Relaxed point defects in AlIn8As9 (Cmc21)

Each is one defect in a periodic cell, named by the atoms that it adds and removes. Nearby atoms may have rearranged, and its site needn't be the most stable one. Unless it was free, the lattice is the bulk crystal's, which may come from another functional.

One As vacancy (Al4As35In32, charge -3), relaxed in r2SCAN+rVV10:
71
Lattice="-12.7649 0 0 -6.3824 -11.0574 0 0 0 13.994" pbc="T T T"
In -10.598 -8.547 0.012
In -6.389 -8.504 0.056
In -4.219 -4.857 0.069
In -10.646 -1.277 0.062
In -6.263 -1.25 0.08
In -1.84 -1.134 0.57
As -12.779 -4.998 2.438
As -15.017 -8.663 2.618
As -10.701 -8.56 2.635
As -8.41 -4.989 2.646
As -6.622 -8.544 2.694
As -4.369 -4.856 2.716
As -10.885 -1.329 2.691
As -6.249 -1.334 2.707
In -8.857 -10.428 3.156
In -13.452 -2.495 3.165
In -17.218 -9.853 3.444
In -12.829 -9.87 3.418
In -14.944 -6.163 3.424
In -8.559 -2.447 3.447
Al -6.38 -6.165 3.465
In -10.654 -6.101 3.501
In -3.721 -2.202 3.61
As -8.473 -9.903 5.929
As -6.361 -6.14 5.961
As -12.805 -2.589 5.965
As -17.013 -9.825 6.109
As -12.754 -9.827 6.084
As -14.785 -6.071 6.113
As -8.505 -2.446 6.109
As -10.74 -6.056 6.157
As -4.232 -2.468 6.216
In -10.56 -8.621 6.901
In -6.422 -8.596 6.935
Al -12.78 -4.858 6.932
In -10.714 -1.287 6.924
In -14.861 -8.564 6.981
In -8.488 -4.922 6.969
In -4.238 -4.94 7.02
In -6.362 -1.221 7.023
In -2.062 -1.246 7.056
As -12.778 -4.912 9.421
As -14.903 -8.59 9.625
As -10.627 -8.612 9.562
As -6.385 -8.42 9.603
As -8.387 -4.981 9.638
As -10.628 -1.219 9.583
As -4.346 -4.933 9.688
As -6.341 -1.247 9.669
As -2.061 -1.187 9.681
In -10.646 -6.132 10.436
In -17.073 -9.801 10.505
In -12.76 -9.827 10.512
In -8.471 -9.748 10.547
In -14.891 -6.112 10.507
Al -6.355 -6.116 10.498
In -12.716 -2.511 10.526
In -8.5 -2.473 10.518
In -4.179 -2.436 10.634
As -6.329 -6.079 12.976
As -17.038 -9.829 13.141
As -12.729 -9.833 13.137
As -8.46 -9.839 13.147
As -10.723 -6.062 13.091
As -12.734 -2.602 13.136
As -14.78 -6.064 13.151
As -8.444 -2.426 13.159
As -4.013 -2.352 13.288
In -14.873 -8.576 13.982
Al -12.733 -4.926 13.97
In -8.498 -4.923 13.982

One As vacancy (Al4As35In32, charge +1), relaxed in r2SCAN+rVV10:
71
Lattice="-12.7649 0 0 -6.3824 -11.0574 0 0 0 13.994" pbc="T T T"
In -10.62 -1.243 0.016
In -6.361 -1.224 0.019
In -2.057 -1.393 0.266
As -12.821 -4.928 2.449
As -14.889 -8.66 2.599
As -10.694 -8.536 2.609
As -6.303 -8.398 2.618
As -8.409 -4.988 2.627
As -4.32 -5.017 2.624
As -6.294 -1.272 2.64
As -10.758 -1.246 2.64
In -13.126 -2.413 3.276
In -4.014 -2.479 3.356
In -12.764 -9.869 3.522
In -17.034 -9.833 3.531
In -14.889 -6.203 3.496
Al -6.382 -6.069 3.521
In -10.67 -6.04 3.523
In -8.531 -2.5 3.503
In -8.482 -9.378 3.635
As -6.393 -6.115 5.984
As -12.8 -2.59 5.99
As -4.211 -2.453 6.02
As -12.755 -9.812 6.136
As -14.8 -6.089 6.141
As -8.51 -2.445 6.128
As -8.503 -9.856 6.177
As -17.03 -9.824 6.155
As -10.756 -6.042 6.162
Al -12.802 -4.888 6.944
In -14.882 -8.572 7.012
In -10.646 -8.547 7.017
In -6.378 -8.54 7.02
In -8.515 -4.915 7.003
In -4.246 -4.911 6.971
In -10.705 -1.271 6.964
In -2.085 -1.324 7.035
In -6.344 -1.228 6.966
As -12.778 -4.906 9.439
As -14.904 -8.607 9.63
As -8.409 -5.005 9.643
As -4.361 -4.975 9.635
As -10.676 -1.26 9.613
As -6.358 -1.26 9.602
As -10.623 -8.607 9.653
As -6.412 -8.471 9.668
As -2.122 -1.231 9.658
In -12.767 -9.854 10.48
In -17.058 -9.827 10.475
In -14.895 -6.126 10.464
In -10.659 -6.116 10.469
Al -6.376 -6.139 10.466
In -12.79 -2.515 10.545
In -8.507 -2.496 10.458
In -4.243 -2.496 10.546
In -8.49 -9.831 10.588
As -6.402 -6.143 12.939
As -17.015 -9.833 13.109
As -12.729 -9.834 13.106
As -14.783 -6.09 13.112
As -10.732 -6.058 13.124
As -8.486 -2.449 13.101
As -12.722 -2.633 13.208
As -4.213 -2.498 13.202
As -8.483 -9.944 13.269
In -14.862 -8.585 13.957
In -10.613 -8.558 13.962
In -6.372 -8.56 13.962
Al -12.77 -4.974 13.987
In -4.259 -5.005 13.975
In -8.505 -4.919 13.97

One As vacancy (Al4As35In32, charge -1), relaxed in r2SCAN+rVV10:
71
Lattice="-12.7649 0 0 -6.3824 -11.0574 0 0 0 13.994" pbc="T T T"
Al -12.803 -4.857 0.016
In -4.21 -4.872 0.01
In -10.709 -1.237 0.077
In -6.34 -1.228 0.084
In -2.13 -0.868 0.47
As -12.789 -5.004 2.476
As -14.898 -8.763 2.597
As -10.648 -8.587 2.622
As -6.395 -8.471 2.627
As -4.333 -5.082 2.648
As -8.409 -4.998 2.627
As -10.903 -1.352 2.709
As -6.152 -1.403 2.707
In -8.504 -10.109 2.98
In -12.726 -9.952 3.457
In -17.098 -9.899 3.478
In -14.882 -6.287 3.457
In -10.638 -6.114 3.521
Al -6.408 -6.145 3.504
In -13.361 -2.597 3.502
In -3.739 -2.618 3.517
In -8.537 -2.486 3.485
As -8.484 -9.96 5.815
As -6.377 -6.141 5.977
As -17 -9.848 6.127
As -12.76 -9.845 6.097
As -14.778 -6.092 6.131
As -12.761 -2.623 6.135
As -8.504 -2.465 6.13
As -4.208 -2.484 6.136
As -10.746 -6.072 6.168
In -10.56 -8.639 6.848
In -6.433 -8.626 6.865
In -14.863 -8.572 7.006
Al -12.783 -4.913 7.012
In -8.503 -4.939 6.998
In -4.228 -4.947 7.015
In -10.673 -1.278 7.012
In -2.071 -1.26 7.043
In -6.349 -1.246 6.99
As -10.642 -8.58 9.516
As -6.386 -8.427 9.544
As -12.793 -4.863 9.5
As -14.899 -8.602 9.634
As -6.367 -1.259 9.635
As -8.405 -4.977 9.651
As -4.338 -4.927 9.678
As -10.684 -1.251 9.664
As -2.124 -1.149 9.666
Al -6.361 -6.114 10.445
In -17.079 -9.805 10.479
In -12.744 -9.84 10.476
In -8.49 -9.704 10.482
In -14.892 -6.125 10.502
In -10.663 -6.116 10.45
In -8.515 -2.474 10.529
In -12.834 -2.452 10.635
In -4.218 -2.427 10.613
As -6.341 -6.025 12.922
As -17.03 -9.815 13.117
As -12.718 -9.829 13.107
As -8.485 -9.644 13.083
As -14.779 -6.066 13.146
As -10.776 -5.969 13.105
As -8.519 -2.402 13.173
As -12.917 -2.469 13.317
As -4.104 -2.339 13.278
In -14.859 -8.582 13.958
In -10.66 -8.458 13.99
In -6.331 -8.436 13.976
In -8.508 -4.906 13.964

One As vacancy (Al4As35In32, charge -2, atomic moments summing to 0.5 μB), relaxed in r2SCAN+rVV10:
71
Lattice="-12.7649 0 0 -6.3824 -11.0574 0 0 0 13.994" pbc="T T T"
In -10.629 -8.5 0.002
In -6.368 -8.468 0.021
In -4.219 -4.862 0.037
In -10.68 -1.252 0.068
In -6.301 -1.237 0.078
In -1.972 -1.013 0.542
As -12.786 -5.001 2.456
As -14.949 -8.716 2.607
As -10.674 -8.568 2.627
As -8.408 -4.993 2.639
As -6.513 -8.51 2.664
As -4.352 -4.968 2.681
As -6.195 -1.365 2.705
As -10.89 -1.333 2.698
In -8.662 -10.256 3.077
In -13.408 -2.538 3.319
In -12.767 -9.911 3.441
In -14.914 -6.228 3.437
In -17.153 -9.868 3.462
Al -6.394 -6.158 3.487
In -10.65 -6.107 3.51
In -8.543 -2.466 3.463
In -3.729 -2.429 3.557
As -8.48 -9.931 5.888
As -6.37 -6.142 5.971
As -12.787 -2.607 6.036
As -17.008 -9.838 6.119
As -12.755 -9.839 6.094
As -14.783 -6.086 6.12
As -8.506 -2.459 6.117
As -10.745 -6.067 6.16
As -4.22 -2.476 6.179
In -10.562 -8.631 6.882
In -6.427 -8.611 6.906
In -14.862 -8.572 6.991
Al -12.783 -4.887 6.965
In -8.499 -4.933 6.983
In -4.233 -4.945 7.017
In -10.699 -1.287 6.963
In -6.358 -1.237 7.006
In -2.066 -1.256 7.053
As -10.634 -8.595 9.545
As -12.788 -4.887 9.454
As -14.9 -8.597 9.627
As -6.385 -8.421 9.579
As -8.397 -4.977 9.645
As -10.656 -1.233 9.619
As -4.342 -4.932 9.683
As -6.35 -1.255 9.652
As -2.092 -1.167 9.675
In -10.657 -6.12 10.441
In -17.075 -9.8 10.493
In -12.752 -9.835 10.493
In -8.479 -9.726 10.519
In -14.89 -6.121 10.503
Al -6.36 -6.112 10.476
In -8.508 -2.471 10.522
In -12.773 -2.483 10.576
In -4.195 -2.434 10.625
As -6.343 -6.05 12.953
As -17.039 -9.817 13.13
As -12.725 -9.829 13.121
As -8.475 -9.751 13.122
As -14.782 -6.064 13.148
As -10.75 -6.013 13.096
As -12.82 -2.541 13.219
As -8.485 -2.408 13.164
As -4.055 -2.343 13.286
In -14.868 -8.578 13.969
Al -12.769 -4.894 13.99
In -8.508 -4.907 13.976

One As vacancy (Al4As35In32, charge -4, atomic moments summing to 0.5 μB), relaxed in r2SCAN+rVV10:
71
Lattice="-12.7649 0 0 -6.3824 -11.0574 0 0 0 13.994" pbc="T T T"
In -14.865 -8.567 -0.001
In -10.578 -8.57 0.043
In -6.401 -8.521 0.046
Al -12.749 -4.899 0
In -8.508 -4.925 0.007
In -4.245 -4.866 0.063
In -10.668 -1.281 0.062
In -6.287 -1.257 0.067
In -1.954 -1.21 0.626
As -12.79 -4.873 2.468
As -14.95 -8.636 2.631
As -10.585 -8.625 2.67
As -6.562 -8.523 2.685
As -8.422 -4.998 2.661
As -4.384 -4.883 2.705
As -10.84 -1.313 2.691
As -6.251 -1.33 2.69
In -8.668 -10.49 3.23
In -13.447 -2.318 3.227
In -12.763 -9.868 3.412
In -17.161 -9.838 3.43
Al -6.376 -6.176 3.448
In -14.921 -6.122 3.409
In -8.539 -2.439 3.432
In -10.7 -6.132 3.451
In -3.713 -2.208 3.458
As -6.369 -6.14 5.95
As -8.474 -9.876 5.996
As -12.796 -2.588 6.01
As -17.017 -9.826 6.106
As -12.747 -9.828 6.085
As -14.781 -6.063 6.107
As -10.753 -6.058 6.131
As -4.221 -2.458 6.126
As -8.503 -2.448 6.103
In -10.571 -8.601 6.931
Al -12.773 -4.862 6.944
In -10.707 -1.287 6.938
In -14.863 -8.562 6.962
In -6.414 -8.584 6.961
In -8.504 -4.928 6.955
In -4.245 -4.917 6.98
In -6.345 -1.237 6.996
In -2.075 -1.248 7.055
As -12.78 -4.92 9.431
As -14.901 -8.59 9.613
As -10.632 -8.602 9.59
As -6.385 -8.432 9.625
As -8.399 -4.989 9.632
As -10.64 -1.218 9.594
As -6.363 -1.237 9.641
As -4.36 -4.961 9.65
As -2.093 -1.206 9.679
In -17.061 -9.8 10.516
In -12.764 -9.824 10.518
In -14.9 -6.114 10.507
In -10.655 -6.127 10.478
Al -6.368 -6.123 10.494
In -12.735 -2.514 10.533
In -8.507 -2.479 10.511
In -8.48 -9.768 10.562
In -4.228 -2.47 10.596
As -6.355 -6.094 12.969
As -17.029 -9.827 13.149
As -12.725 -9.831 13.142
As -10.742 -6.071 13.132
As -12.772 -2.584 13.14
As -8.47 -2.432 13.149
As -8.462 -9.889 13.164
As -14.788 -6.055 13.153
As -4.071 -2.381 13.224

One Al vacancy (Al3As36In32, charge -3), loosely relaxed in r2SCAN+rVV10:
71
Lattice="-12.7649 0 0 -6.3824 -11.0574 0 0 0 13.994" pbc="T T T"
As -12.77 -4.929 2.204
As -14.931 -8.556 2.618
As -10.646 -8.545 2.607
As -6.405 -8.459 2.624
As -8.421 -5.025 2.632
As -4.345 -5.019 2.637
As -10.667 -1.243 2.621
As -6.373 -1.225 2.62
As -2.08 -1.244 2.615
In -12.781 -9.795 3.45
In -8.511 -2.51 3.438
In -4.237 -2.508 3.441
In -17.057 -9.813 3.48
In -8.523 -9.81 3.468
Al -6.38 -6.134 3.47
In -14.782 -6.049 3.477
In -10.757 -6.042 3.483
In -12.756 -2.645 3.479
As -6.382 -6.127 5.96
As -17.023 -9.837 6.13
As -12.753 -9.816 6.1
As -8.508 -9.831 6.123
As -12.743 -2.621 6.148
As -8.49 -2.464 6.096
As -4.222 -2.47 6.101
As -14.778 -6.064 6.154
As -10.756 -6.041 6.157
In -14.876 -8.56 6.999
In -6.383 -8.554 6.994
In -10.64 -8.542 7.011
In -8.511 -4.932 7.006
In -4.245 -4.94 7.005
In -10.646 -1.276 7.008
In -2.071 -1.265 7.019
In -6.354 -1.227 6.989
Al -12.772 -4.921 7.058
As -12.79 -4.935 9.508
As -14.918 -8.58 9.627
As -10.654 -8.555 9.642
As -6.409 -8.46 9.64
As -8.419 -5.004 9.649
As -10.656 -1.25 9.637
As -6.371 -1.225 9.618
As -4.357 -4.998 9.65
As -2.094 -1.246 9.654
In -17.059 -9.817 10.507
In -12.782 -9.816 10.532
In -8.521 -9.807 10.528
Al -6.387 -6.134 10.486
In -8.494 -2.494 10.514
In -4.255 -2.498 10.528
In -14.913 -6.132 10.641
In -12.751 -2.53 10.648
In -10.659 -6.094 10.651
As -6.405 -6.121 12.957
As -17.026 -9.861 13.139
As -8.465 -2.451 13.144
As -8.543 -9.853 13.16
As -12.751 -9.775 13.153
As -14.608 -5.967 13.243
As -12.679 -2.938 13.246
As -4.187 -2.491 13.156
As -10.998 -5.829 13.257
In -6.399 -8.564 13.943
In -14.921 -8.461 13.942
In -10.629 -8.372 13.927
In -8.603 -4.981 13.935
In -4.182 -5.033 13.94
In -10.732 -1.333 13.941
In -1.916 -1.344 13.934
In -6.315 -1.204 13.975

One Al vacancy (Al3As36In32, charge -2, atomic moments summing to 0.6 μB), relaxed in r2SCAN+rVV10:
71
Lattice="-12.7649 0 0 -6.3824 -11.0574 0 0 0 13.994" pbc="T T T"
In -6.325 -1.21 0.002
As -12.785 -4.933 2.204
As -14.923 -8.56 2.63
As -10.647 -8.542 2.598
As -6.412 -8.459 2.634
As -8.432 -5.031 2.626
As -4.344 -5.01 2.647
As -10.676 -1.257 2.626
As -6.383 -1.23 2.628
As -2.083 -1.242 2.612
In -8.519 -2.521 3.449
In -17.066 -9.819 3.483
In -12.774 -9.798 3.46
In -8.533 -9.809 3.474
Al -6.388 -6.134 3.469
In -14.786 -6.048 3.488
In -10.776 -6.044 3.477
In -12.777 -2.656 3.482
In -4.238 -2.501 3.453
As -6.38 -6.129 5.953
As -17.02 -9.839 6.129
As -12.75 -9.813 6.103
As -8.501 -9.829 6.125
As -12.74 -2.619 6.146
As -8.49 -2.466 6.102
As -4.223 -2.465 6.105
As -14.786 -6.067 6.159
As -10.753 -6.04 6.15
In -14.873 -8.562 7.002
In -6.377 -8.552 6.996
In -10.634 -8.54 7.002
Al -12.771 -4.922 7.042
In -8.507 -4.935 7.005
In -4.251 -4.936 7.004
In -10.644 -1.277 7.013
In -2.068 -1.263 7.013
In -6.355 -1.223 6.99
As -12.763 -4.931 9.494
As -14.92 -8.59 9.635
As -10.655 -8.563 9.632
As -6.414 -8.461 9.644
As -10.663 -1.252 9.648
As -6.388 -1.231 9.62
As -2.107 -1.241 9.647
As -8.418 -5.013 9.65
As -4.366 -4.99 9.652
In -17.07 -9.816 10.511
In -12.779 -9.822 10.522
In -8.523 -9.806 10.526
Al -6.386 -6.14 10.492
In -8.505 -2.506 10.512
In -4.265 -2.491 10.518
In -14.896 -6.116 10.568
In -10.648 -6.117 10.644
In -12.774 -2.524 10.63
As -6.38 -6.119 12.966
As -17.009 -9.845 13.144
As -12.717 -9.79 13.144
As -8.479 -2.468 13.144
As -4.187 -2.455 13.149
As -8.512 -9.838 13.156
As -14.687 -6.003 13.185
As -10.979 -5.868 13.237
As -12.703 -2.891 13.225
In -10.596 -8.382 13.929
In -8.59 -4.992 13.945
In -1.917 -1.312 13.942
In -6.377 -8.553 13.967
In -14.854 -8.504 13.979
In -4.198 -4.959 13.975
In -10.707 -1.323 13.967

One In vacancy (Al4As36In31, charge -3), loosely relaxed in r2SCAN+rVV10:
71
Lattice="-12.7649 0 0 -6.3824 -11.0574 0 0 0 13.994" pbc="T T T"
As -6.394 -1.236 2.18
As -12.775 -4.931 2.449
As -14.864 -8.602 2.606
As -10.663 -8.599 2.615
As -6.372 -8.45 2.644
As -8.411 -4.987 2.634
As -4.367 -4.95 2.63
As -10.637 -1.266 2.621
As -2.148 -1.24 2.619
In -12.764 -9.997 3.437
In -8.373 -2.427 3.419
In -4.41 -2.4 3.433
In -17.02 -9.823 3.452
In -8.498 -9.803 3.453
In -14.921 -6.128 3.471
In -10.638 -6.128 3.481
Al -6.376 -6.118 3.457
In -12.781 -2.5 3.479
As -6.376 -6.114 5.955
As -12.749 -9.852 6.089
As -17.003 -9.838 6.117
As -8.484 -9.82 6.114
As -14.798 -6.073 6.146
As -10.749 -6.061 6.15
As -12.758 -2.603 6.142
As -8.483 -2.459 6.082
As -4.256 -2.444 6.091
In -14.849 -8.583 7.012
In -10.645 -8.579 6.996
In -6.355 -8.544 6.983
Al -12.779 -4.923 6.99
In -8.506 -4.916 7.002
In -4.255 -4.903 7.014
In -10.63 -1.275 7.006
In -2.108 -1.252 7.012
In -6.374 -1.235 7.064
As -12.78 -4.935 9.464
As -10.668 -8.622 9.634
As -6.369 -8.452 9.634
As -10.634 -1.253 9.644
As -14.861 -8.617 9.654
As -8.406 -4.991 9.653
As -4.367 -4.936 9.671
As -6.425 -1.243 9.655
As -2.164 -1.227 9.65
In -17.037 -9.815 10.533
In -8.481 -9.785 10.524
In -14.917 -6.13 10.519
In -10.645 -6.141 10.498
Al -6.373 -6.132 10.5
In -12.787 -2.5 10.496
In -12.759 -9.87 10.697
In -8.519 -2.513 10.675
In -4.309 -2.449 10.692
As -6.371 -6.092 12.968
As -10.759 -6.092 13.147
As -12.779 -2.597 13.143
As -16.965 -9.859 13.165
As -8.456 -9.806 13.154
As -14.83 -6.089 13.171
As -12.68 -10.276 13.288
As -8.219 -2.329 13.27
As -4.607 -2.172 13.295
In -14.691 -8.669 13.928
In -10.729 -8.654 13.935
Al -12.792 -4.931 13.941
In -8.535 -4.832 13.939
In -4.262 -4.73 13.933
In -10.55 -1.364 13.944
In -2.216 -1.295 13.935
In -6.312 -8.523 13.978

One In vacancy (Al4As36In31, charge -2, atomic moments summing to 0.6 μB), relaxed in r2SCAN+rVV10:
71
Lattice="-12.7649 0 0 -6.3824 -11.0574 0 0 0 13.994" pbc="T T T"
In -6.322 -8.538 -0.001
As -6.41 -1.247 2.178
As -12.776 -4.934 2.458
As -14.869 -8.601 2.604
As -10.676 -8.611 2.612
As -6.389 -8.457 2.649
As -8.402 -4.998 2.648
As -4.364 -4.954 2.621
As -10.637 -1.257 2.639
As -2.163 -1.244 2.616
In -12.787 -10.01 3.435
In -8.379 -2.432 3.432
In -4.431 -2.41 3.432
In -17.026 -9.813 3.465
In -8.512 -9.809 3.467
In -14.925 -6.131 3.476
In -10.647 -6.138 3.488
Al -6.363 -6.126 3.463
In -12.793 -2.501 3.482
As -6.369 -6.119 5.955
As -17.003 -9.832 6.121
As -12.748 -9.848 6.083
As -8.485 -9.823 6.122
As -14.792 -6.073 6.144
As -12.751 -2.601 6.141
As -8.489 -2.463 6.088
As -4.253 -2.447 6.088
As -10.748 -6.058 6.152
In -14.846 -8.581 7.008
In -10.644 -8.578 6.996
In -6.357 -8.545 6.99
Al -12.776 -4.92 6.993
In -8.498 -4.922 6.998
In -4.251 -4.905 7.009
In -10.629 -1.268 7.008
In -2.104 -1.255 7.011
In -6.371 -1.232 7.043
As -12.782 -4.932 9.467
As -14.874 -8.61 9.648
As -10.675 -8.616 9.636
As -6.391 -8.457 9.641
As -6.395 -1.229 9.645
As -8.404 -5.001 9.655
As -4.369 -4.95 9.664
As -10.643 -1.246 9.651
As -2.166 -1.233 9.65
In -17.047 -9.806 10.521
In -8.5 -9.794 10.522
In -14.916 -6.129 10.518
In -10.649 -6.136 10.497
Al -6.372 -6.14 10.499
In -12.792 -2.502 10.502
In -8.496 -2.499 10.598
In -12.778 -9.853 10.68
In -4.3 -2.476 10.68
As -6.33 -6.112 12.97
As -12.759 -2.584 13.15
As -16.956 -9.82 13.153
As -8.47 -9.819 13.154
As -14.792 -6.07 13.166
As -10.732 -6.072 13.151
As -8.321 -2.383 13.214
As -12.706 -10.214 13.265
As -4.587 -2.219 13.271
In -14.69 -8.628 13.937
In -4.222 -4.744 13.935
In -10.709 -8.637 13.951
Al -12.762 -4.915 13.962
In -8.465 -4.896 13.979
In -10.576 -1.278 13.984
In -2.209 -1.299 13.95

One interstitial As atom (Al4As37In32, charge +1), loosely relaxed in r2SCAN+rVV10:
73
Lattice="-12.7649 0 0 -6.3824 -11.0574 0 0 0 13.994" pbc="T T T"
In -10.72 -8.523 0.006
In -6.416 -8.545 0.029
In -4.279 -4.892 0.039
In -10.705 -1.281 0.015
In -6.412 -1.221 0.007
As -13.325 -6.439 1.63
As -12.004 -4.393 2.143
As -15.083 -8.852 2.63
As -10.751 -8.568 2.634
As -8.289 -5.042 2.634
As -10.737 -1.359 2.642
As -6.431 -1.245 2.622
As -2.227 -1.191 2.625
As -6.421 -8.48 2.663
As -4.43 -4.946 2.661
In -12.858 -9.863 3.541
In -8.563 -9.752 3.488
In -15.197 -6.356 3.502
Al -6.339 -6.186 3.534
In -10.495 -6.12 3.525
In -8.534 -2.542 3.461
In -17.21 -9.987 3.554
In -12.949 -2.459 3.599
In -4.325 -2.471 3.551
As -6.341 -6.147 5.997
As -8.507 -9.824 6.109
As -14.773 -6.097 6.101
As -8.517 -2.478 6.086
As -17.048 -9.835 6.169
As -12.782 -9.844 6.15
As -10.726 -6.056 6.15
As -12.798 -2.599 6.202
As -4.261 -2.489 6.166
In -14.893 -8.569 7.016
In -10.645 -8.58 6.96
In -6.403 -8.562 7.019
In -4.209 -4.966 7.037
Al -12.769 -4.939 6.958
In -8.468 -4.93 6.977
In -10.646 -1.271 6.983
In -6.404 -1.257 7.011
In -2.142 -1.226 7.016
As -12.714 -4.94 9.444
As -10.652 -8.626 9.582
As -8.318 -4.998 9.611
As -6.415 -1.259 9.628
As -10.626 -1.243 9.603
As -2.167 -1.19 9.63
As -14.922 -8.604 9.665
As -6.412 -8.461 9.65
As -4.28 -5.01 9.711
In -10.546 -6.152 10.375
In -12.788 -2.471 10.367
In -12.776 -9.854 10.481
In -17.094 -9.83 10.49
In -8.51 -9.778 10.54
Al -6.324 -6.159 10.495
In -14.79 -6.144 10.536
In -8.523 -2.525 10.518
In -4.28 -2.49 10.492
As -10.613 -6.084 12.998
As -6.327 -6.145 12.96
As -12.824 -2.472 12.997
As -17.117 -9.867 13.113
As -12.795 -9.822 13.102
As -8.542 -2.472 13.146
As -4.283 -2.449 13.118
As -8.556 -9.786 13.165
As -14.743 -6.057 13.384
Al -12.498 -4.744 13.731
In -14.968 -8.693 13.989
In -8.443 -4.951 13.983
In -2.159 -1.224 13.991

One interstitial As atom (Al4As37In32, charge +3), loosely relaxed in r2SCAN+rVV10:
73
Lattice="-12.7649 0 0 -6.3824 -11.0574 0 0 0 13.994" pbc="T T T"
In -6.398 -8.488 0.007
Al -12.807 -4.984 0.013
In -8.49 -4.863 0.013
In -4.33 -4.892 0.018
In -10.685 -1.375 0.011
In -2.066 -1.374 0.008
In -6.363 -1.182 0.072
As -12.782 -7.803 1.186
As -14.836 -8.574 2.52
As -10.701 -8.52 2.539
As -12.789 -4.946 2.481
As -6.414 -8.413 2.637
As -8.398 -4.973 2.648
As -10.63 -1.281 2.627
As -2.144 -1.277 2.622
As -4.393 -4.982 2.654
As -6.377 -1.272 2.665
In -17.183 -9.901 3.526
In -8.426 -9.889 3.515
In -14.953 -6.092 3.548
Al -6.397 -6.096 3.529
In -10.613 -6.043 3.547
In -12.775 -2.493 3.534
In -12.768 -9.945 3.638
In -8.493 -2.507 3.569
In -4.268 -2.521 3.569
As -6.406 -6.073 5.978
As -17.012 -9.805 6.129
As -8.54 -9.8 6.125
As -12.759 -2.587 6.145
As -12.767 -9.76 6.212
As -14.826 -6.03 6.174
As -10.754 -6 6.169
As -8.472 -2.423 6.178
As -4.264 -2.435 6.177
In -6.394 -8.504 6.923
In -14.902 -8.505 7.034
In -10.639 -8.483 7.014
Al -12.795 -4.898 6.992
In -8.517 -4.893 7.034
In -4.287 -4.906 7.031
In -10.651 -1.255 6.98
In -2.096 -1.247 6.987
In -6.362 -1.169 7.083
As -12.793 -4.93 9.462
As -10.615 -8.532 9.65
As -6.412 -8.4 9.562
As -10.67 -1.231 9.602
As -2.129 -1.231 9.611
As -14.959 -8.543 9.668
As -8.408 -4.938 9.67
As -4.4 -4.937 9.671
As -6.397 -1.128 9.72
In -17.128 -9.805 10.393
In -8.46 -9.802 10.398
In -12.776 -9.686 10.498
In -14.936 -6.062 10.49
In -10.646 -6.056 10.484
Al -6.4 -6.113 10.476
In -12.781 -2.509 10.461
In -8.52 -2.438 10.485
In -4.28 -2.447 10.492
As -6.418 -6.107 12.949
As -17.258 -9.988 13.026
As -8.311 -9.988 13.03
As -12.756 -2.708 13.103
As -8.478 -2.403 13.113
As -4.267 -2.429 13.12
As -14.871 -6.076 13.163
As -10.726 -6.044 13.157
As -12.788 -9.676 13.285
In -15.256 -8.63 13.766
In -10.281 -8.582 13.779

One interstitial As atom (Al4As37In32, charge -1), loosely relaxed in r2SCAN+rVV10:
73
Lattice="-12.7649 0 0 -6.3824 -11.0574 0 0 0 13.994" pbc="T T T"
In -10.624 -8.498 0.025
Al -12.778 -4.977 0.037
In -8.522 -4.927 0.036
In -10.686 -1.284 0.023
As -12.952 -6.289 2.123
As -11.529 -4.077 2.118
As -14.892 -8.563 2.606
As -6.314 -8.452 2.635
As -4.355 -4.915 2.605
As -2.086 -1.251 2.617
As -10.566 -1.151 2.647
As -6.349 -1.135 2.611
As -10.497 -8.537 2.658
As -8.175 -4.996 2.662
In -12.702 -9.713 3.45
In -8.438 -2.48 3.441
In -16.983 -9.774 3.496
In -8.401 -9.824 3.474
Al -6.24 -6.154 3.491
In -4.265 -2.432 3.476
In -15.008 -6.043 3.568
In -10.465 -6.029 3.556
In -12.737 -2.411 3.598
As -6.354 -6.13 5.96
As -17.013 -9.81 6.134
As -12.739 -9.79 6.083
As -8.453 -9.81 6.114
As -8.479 -2.447 6.087
As -4.23 -2.429 6.109
As -14.804 -6.033 6.187
As -10.732 -6.032 6.168
As -12.748 -2.572 6.203
In -14.864 -8.557 6.974
In -10.608 -8.56 6.963
In -6.352 -8.535 7.024
Al -12.765 -4.901 6.99
In -8.475 -4.908 6.98
In -4.275 -4.891 7.002
In -10.61 -1.239 7.001
In -6.365 -1.192 6.987
In -2.094 -1.216 7.019
As -12.784 -4.934 9.448
As -14.908 -8.595 9.595
As -10.627 -8.594 9.594
As -8.392 -4.985 9.625
As -4.4 -4.938 9.628
As -10.656 -1.235 9.628
As -6.409 -1.196 9.617
As -2.139 -1.199 9.641
As -6.384 -8.442 9.657
In -14.948 -6.114 10.429
In -17.048 -9.808 10.504
In -12.767 -9.79 10.515
In -8.486 -9.777 10.536
In -10.633 -6.12 10.453
Al -6.381 -6.123 10.491
In -12.791 -2.509 10.478
In -8.512 -2.491 10.507
In -4.287 -2.452 10.502
As -6.392 -6.103 12.955
As -14.808 -6.034 13.041
As -17.01 -9.845 13.126
As -12.75 -9.768 13.137
As -10.728 -6.037 13.08
As -12.766 -2.645 13.106
As -8.504 -2.452 13.139
As -4.245 -2.429 13.125
As -8.487 -9.8 13.159
In -4.245 -4.927 13.941
In -14.895 -8.503 13.971
In -6.338 -8.528 13.98
In -2.055 -1.25 13.968
In -6.376 -1.186 13.99
